Relaxed structures: Fm-3m TbAs(100) on Fm-3m TiN(100)

1 cell of TbAs(100) on 2 of TiN(100), with [01-1] along [001]; the film is strained by +2.8% and +2.8% in the plane and −0.6% along its normal. The learned potential PET-MAD placed the film on the substrate, for up to three pairs of terminations. DFT then relaxed up to 6 Å on each side of the interface, with the rest of the substrate held and the rest of the film rigid, and the same atoms of each slab alone.

The interface (4 As, 12 N, 4 Tb and 12 Ti atoms), relaxed in r2SCAN+rVV10:
32
Lattice="2.9929 2.9929 0 -2.9929 2.9929 0 0 0 35.84" pbc="T T F"
N -2.991 2.993 6.885
N 0.001 2.993 6.885
Ti -1.496 4.487 7.068
Ti 1.497 4.487 7.068
N -1.497 4.488 9.049
N 1.496 4.488 9.049
Ti -0.002 2.991 9.069
Ti 2.991 2.991 9.069
Ti 1.494 1.496 11.149
Ti 1.494 4.489 11.149
N 0 2.992 11.178
N 0 5.984 11.178
N 1.495 4.488 13.238
N 1.495 1.496 13.265
Ti -0.002 2.992 13.298
Ti 2.992 2.992 13.298
Ti 1.495 4.487 15.35
Ti 1.495 1.495 15.4
N -0.002 2.991 15.428
N -0.001 5.984 15.428
Ti 0 2.991 17.448
Ti 2.99 2.991 17.448
N 1.495 4.487 17.37
N -1.498 4.486 17.664
As 1.499 4.466 20.242
Tb -1.495 4.471 20.305
As -1.494 4.463 23.175
Tb 1.499 4.463 23.184
As 1.498 4.461 26.044
Tb -1.492 4.462 26.075
Tb 1.496 4.463 28.84
As -1.494 4.463 28.979

The strained slab of Fm-3m TbAs(100) alone (4 As and 4 Tb atoms), relaxed in r2SCAN+rVV10:
8
Lattice="2.9929 2.9929 0 -2.9929 2.9929 0 0 0 22.4" pbc="T T F"
As 1.501 4.457 6.84
Tb -1.494 4.457 6.984
Tb 1.502 4.455 9.742
As -1.492 4.457 9.783
As 1.5 4.453 12.625
Tb -1.49 4.453 12.656
Tb 1.498 4.454 15.421
As -1.492 4.454 15.56
